Relaxed surfaces of InGa3Se5 (P1)

Miller indices refer to the conventional cell with roughly a = 6.6 Å, b = 8.6 Å, c = 10.9 Å, alpha = 72.0°, beta = 114.6°, gamma = 75.0°. A slab's termination, or an adsorbate's site, needn't be the most stable one. Unless it was free, the lattice is the bulk crystal's, which may come from another functional.

A (011) slab (12 Ga, 4 In and 20 Se atoms), relaxed in r2SCAN+rVV10 with the first 16 atoms held:
36
Lattice="6.6357 0 0 0.1198 9.436 0 0 0 27.8093" pbc="T T F"
Ga 3.252 2.329 10.946
Se 5.493 3.154 11.018
Ga 1.103 8.529 11.031
Se 3.406 9.325 11.133
Se 1.221 6.184 11.326
In 4.911 5.887 12.297
Ga 6.498 2.067 12.886
Se 2.092 3.11 12.99
Se 6.535 9.15 12.973
Se 5.403 3.116 14.826
Se 3.391 9.108 14.819
Ga 3.189 2.007 14.863
In 1.096 7.135 15.011
Se 4.433 6.185 16.617
Ga 6.529 2.166 16.747
Se 2.108 3.195 16.705
Se 3.41 9.345 7.031
Se 1.082 5.996 7.163
Ga 1.464 8.214 7.575
In 5.421 3.55 7.947
Se 2.29 3.081 8.921
Se 6.541 0.081 9.004
Ga 4.406 8.519 9.028
Ga 2.191 5.447 9.258
Se 4.508 6.157 9.303
Ga 4.383 8.536 16.939
Se 6.722 9.249 16.914
Se 1.052 6.345 18.627
Ga 3.202 2.193 18.722
Ga 5.437 5.491 18.663
Se 5.506 3.014 18.756
Se 3.437 9.294 18.99
In 0.475 9.044 19.91
Ga 2.436 5.144 20.083
Se 2.035 2.929 20.645
Se 4.432 6.146 20.714

A (001) slab (24 Ga, 8 In and 40 Se atoms), relaxed in r2SCAN+rVV10 with the first 34 atoms held:
72
Lattice="8.5505 0 0 -3.4342 12.8194 0 0 0 31.1231" pbc="T T F"
Se 7.367 0.878 11.829
Se 5.65 7.288 11.829
Se -0.057 4.583 12.508
Se -1.774 10.993 12.508
Ga 0.748 0.345 13.139
Ga -0.969 6.755 13.139
Se 2.615 1.851 13.219
Se 0.898 8.26 13.219
In 6.226 2.948 13.729
In 4.509 9.357 13.729
In 2.613 4.9 13.86
In 0.896 11.309 13.86
Se 8.18 0.016 15.214
Se 6.463 6.426 15.214
Se 0.624 3.765 15.909
Se -1.093 10.175 15.909
Ga -0.321 5.832 16.646
Ga -2.038 12.242 16.646
Se 3.209 1.108 16.694
Se 1.492 7.518 16.694
Se 3.993 4.761 17.38
Se 2.276 11.171 17.38
Ga 2.159 3.136 17.62
Ga 0.442 9.545 17.62
Se 6.568 1.991 18.016
Se 4.85 8.401 18.016
Ga 4.767 0.39 18.422
Ga 3.05 6.8 18.422
Ga 5.657 4.041 18.985
Se -1.033 5.605 18.976
Ga 3.94 10.451 18.985
Se -2.75 12.015 18.976
Ga -0.293 1.318 19.675
Ga -2.01 7.727 19.675
Se 4.026 4.438 7.141
Se 2.37 10.917 7.206
Ga 2.802 6.625 7.507
Se 4.965 8.266 7.925
Se 6.703 1.922 7.997
Ga 5.387 0 8.39
Se -1.1 5.563 8.64
Se -2.777 11.963 8.655
Ga 5.515 4.031 8.839
Ga 3.983 10.225 8.862
Se 1.507 2.82 9.285
Se -0.186 9.16 9.311
Ga 6.491 7.605 9.642
Ga -0.232 1.195 9.704
Ga 0.588 4.917 10.238
Se 2.466 6.38 10.196
Ga -1.144 11.175 10.225
Se 4.098 0.012 10.367
Ga 3.176 2.224 10.945
Ga 1.529 8.454 10.932
Se 4.88 3.826 11.136
Se 3.145 10.198 11.1
Se 1.373 3.001 19.86
Se -0.235 9.298 19.874
Se 4.034 0.038 20.617
Se 2.194 6.586 20.587
Se 5.053 3.88 21.339
Se 3.824 10.192 21.309
Se 7.592 1.091 21.975
Ga 4.113 6.06 21.966
Se 6.087 7.452 21.977
In -1.48 11.088 22.047
Ga 2.524 12.143 21.955
In -0.542 4.919 22.081
In 2.831 2.161 22.284
In 2.066 8.646 22.64
Se 1.312 10.97 23.692
Se 2.945 6.596 23.982

A (11-2) slab (18 Ga, 6 In and 30 Se atoms), relaxed in r2SCAN+rVV10 with the first 26 atoms held:
54
Lattice="9.3691 0 0 0.023 13.2156 0 0 0 26.1777" pbc="T T F"
Ga 3.668 7.607 10.986
Se 2.841 12.124 11.038
Ga 6.839 9.809 11.108
Ga 3.862 1.058 11.187
Se 6.254 1.245 11.245
Se 6.118 7.5 11.212
Se 9.266 9.902 11.202
Se 2.979 5.343 11.271
In 0.269 2.835 11.967
Ga 3.692 10.977 12.888
Se 9.233 13.118 12.894
Se 3.042 2.297 13.12
Se 3.047 8.642 13.133
Ga 6.872 13.09 13.08
In 5.206 4.388 13.161
Se 9.058 6.424 13.151
Ga 0.571 8.603 13.162
Se 6.1 10.757 13.235
Se 9.054 3.297 14.906
Ga 0.535 11.995 14.854
Ga 3.683 0.982 14.976
Se 6.11 1.075 15.07
Ga 0.729 5.446 15.055
Se 3.121 5.633 15.113
Se 9.216 9.731 15.14
Se 2.985 11.888 15.08
Se 6.053 7.928 7.064
Se 0.14 10.221 7.442
Ga 7.27 9.721 7.747
In 3.453 11.397 8.238
Se 6.055 4.413 8.552
Ga 6.855 6.634 8.939
Se 2.99 8.59 8.971
Se 9.19 6.37 9.154
Ga 0.609 8.56 9.176
Se 2.917 2.085 9.255
Se 6.297 11.274 9.296
Ga 4.049 4.112 9.586
In 9.098 12.718 9.651
In 6.442 8.645 15.621
Ga 0.601 2.063 16.683
Ga 3.758 4.342 17.041
Se 6.104 4.743 17.007
Se 9.284 6.727 17.031
In 2.699 8.061 16.978
Ga 6.733 12.86 17.033
Se 9.266 12.993 16.979
Se 2.997 1.974 17.096
Se 5.944 10.731 17.322
Ga 6.87 2.941 18.175
Ga 0.817 5.125 18.406
Se 6.043 0.959 18.944
Se 9.207 3.014 18.898
Se 3.003 5.359 19.099

A (010) slab (12 Ga, 4 In and 20 Se atoms), relaxed in r2SCAN+rVV10 with the first 14 atoms held:
36
Lattice="6.6357 0 0 -2.0928 9.923 0 0 0 28.1064" pbc="T T F"
Se 3.552 7.378 11.363
Ga 2.223 0.639 11.719
In 0.606 6.441 11.753
Se 4.439 1.328 12.486
Ga 3.434 9.099 12.984
Se -0.899 9.528 13.663
In 3.427 5.143 14.444
Se 0.128 3.3 14.735
Se 2.23 7.997 14.699
Ga 1.159 1.303 15.424
Se -0.915 6.547 15.843
Se 3.4 1.773 16.106
Ga 2.312 9.564 16.458
Ga 0.1 4.576 16.744
Se 2.271 2.321 7.051
In 0.959 9.574 7.125
Se 4.401 7.095 7.519
Se 5.572 0.576 8.552
Ga -1.079 5.448 8.623
Se 1.21 5.675 8.856
Ga 2.155 3.427 9.003
Ga 4.472 8.531 9.437
Se 4.355 4.063 10.147
Se 0.187 8.896 10.052
Ga 5.574 1.981 10.401
Se 1.134 2.725 11.2
Se 2.426 4.996 17.327
Se 0.002 0.239 17.351
Ga -0.956 8.041 17.643
Se 1.25 8.72 18.52
Se 5.732 3.468 18.696
In 2.725 2.537 18.956
Ga 2.345 6.599 19.062
Se 4.596 7.306 19.784
Ga -0.584 5.395 19.916
Se 1.346 5.836 21.102

A (11-1) slab (12 Ga, 4 In and 20 Se atoms), relaxed in r2SCAN+rVV10 with the first 15 atoms held:
36
Lattice="9.3691 0 0 3.1557 9.6379 0 0 0 24.559" pbc="T T F"
Se 2.979 4.1 10.319
Se 3.042 0.568 10.79
Ga 3.668 6.288 10.966
Se 6.118 6.1 11.13
In 5.206 2.467 11.666
Ga 6.839 8.256 11.961
Se 9.266 8.304 12.085
Se 9.058 4.336 12.474
Se 9.054 0.767 12.827
Se 3.047 6.374 13.348
Ga 9.94 6.327 13.359
Ga 10.099 2.675 13.825
Se 3.121 2.824 13.954
Ga 3.692 8.611 14.061
Se 6.1 8.27 14.29
Se 2.834 1.938 7.291
Se 6.087 7.933 7.483
Se 6.269 4.046 7.703
Ga 4.119 3.589 8.304
Ga 3.957 0.146 8.479
Ga 7.014 6.133 8.614
Se 6.284 0.498 8.827
Se 9.319 5.843 8.948
In 9.792 1.596 9.502
Ga 10.011 7.975 9.622
Se 3.029 8.095 9.639
In 6.453 4.511 13.776
Ga 3.672 0.818 15.189
Se 6.014 1.221 15.458
Se 9.247 6.573 15.665
Ga 9.989 8.757 15.693
Se 9.218 3.114 16.137
Se 2.926 8.577 16.468
In 2.653 4.285 16.564
Ga 0.725 1.098 16.788
Se 2.911 0.994 17.493
